Relaxed crystal structures

NaBiGe2O6 (R3), relaxed in r2SCAN:
{"group": "R3", "cell": {"a": 5.322, "c": 12.996}, "sites": [["Bi", "3a", 0, 0, 0.28], ["Na", "3a", 0, 0, 0.7696], ["Ge", "3a", 0, 0, 0.0129], ["Ge", "3a", 0, 0, 0.5149], ["O", "9b", 0.1143, 0.3458, 0.0869], ["O", "9b", 0.6646, 0.8872, 0.592]]}

Na2BiAsO6 (R-3), relaxed in r2SCAN:
{"group": "R-3", "cell": {"a": 5.459, "c": 13.115}, "sites": [["Na", "6c", 0, 0, 0.2582], ["Bi", "3a", 0, 0, 0], ["As", "3b", 0, 0, 0.5], ["O", "18f", 0.0289, 0.4259, 0.2464]]}

NaBiAl2O6 (R3), relaxed in r2SCAN:
{"group": "R3", "cell": {"a": 5.105, "c": 14.12}, "sites": [["Na", "3a", 0, 0, 0.365], ["Bi", "3a", 0, 0, 0.6401], ["Al", "3a", 0, 0, 0.1459], ["Al", "3a", 0, 0, 0.8394], ["O", "9b", 0.3203, 0.0178, 0.2346], ["O", "9b", 0.6859, 0.9442, 0.7522]]}

NaBiGa2O6 (R3), relaxed in r2SCAN:
{"group": "R3", "cell": {"a": 5.247, "c": 14.232}, "sites": [["Na", "3a", 0, 0, 0.365], ["Bi", "3a", 0, 0, 0.6431], ["Ga", "3a", 0, 0, 0.1446], ["Ga", "3a", 0, 0, 0.8462], ["O", "9b", 0.3158, 0.0086, 0.2392], ["O", "9b", 0.6905, 0.9528, 0.752]]}

NaBiGa2O6 (R3), relaxed in r2SCAN:
{"group": "R3", "cell": {"a": 5.288, "c": 13.97}, "sites": [["Ga", "3a", 0, 0, 0.16], ["Na", "3a", 0, 0, 0.3855], ["Ga", "3a", 0, 0, 0.6628], ["Bi", "3a", 0, 0, 0.8711], ["O", "9b", 0.2939, 0.9674, 0.2597], ["O", "9b", 0.6864, 0.9377, 0.7643]]}

NaBiCo2O6 (R3), relaxed in r2SCAN:
{"group": "R3", "cell": {"a": 5.057, "c": 14.598}, "sites": [["Na", "3a", 0, 0, 0.365], ["Bi", "3a", 0, 0, 0.6365], ["Co", "3a", 0, 0, 0.158], ["Co", "3a", 0, 0, 0.8365], ["O", "9b", 0.3219, 0.0403, 0.2375], ["O", "9b", 0.6846, 0.9536, 0.761]]}

NaBi(BO3)2 (R-3c), relaxed in r2SCAN:
{"group": "R-3c", "cell": {"a": 4.897, "c": 33.562}, "sites": [["Bi", "6b", 0, 0, 0], ["Na", "6a", 0, 0, 0.25], ["B", "12c", 0, 0, 0.1314], ["O", "36f", 0.2714, 0.9823, 0.1302]]}

NaBi(BO3)2 (Pa-3), relaxed in r2SCAN:
{"group": "Pa-3", "cell": {"a": 7.71}, "sites": [["Bi", "4a", 0, 0, 0], ["Na", "4b", 0.5, 0.5, 0.5], ["B", "8c", 0.2995, 0.2995, 0.2995], ["O", "24d", 0.3043, 0.4301, 0.179]]}
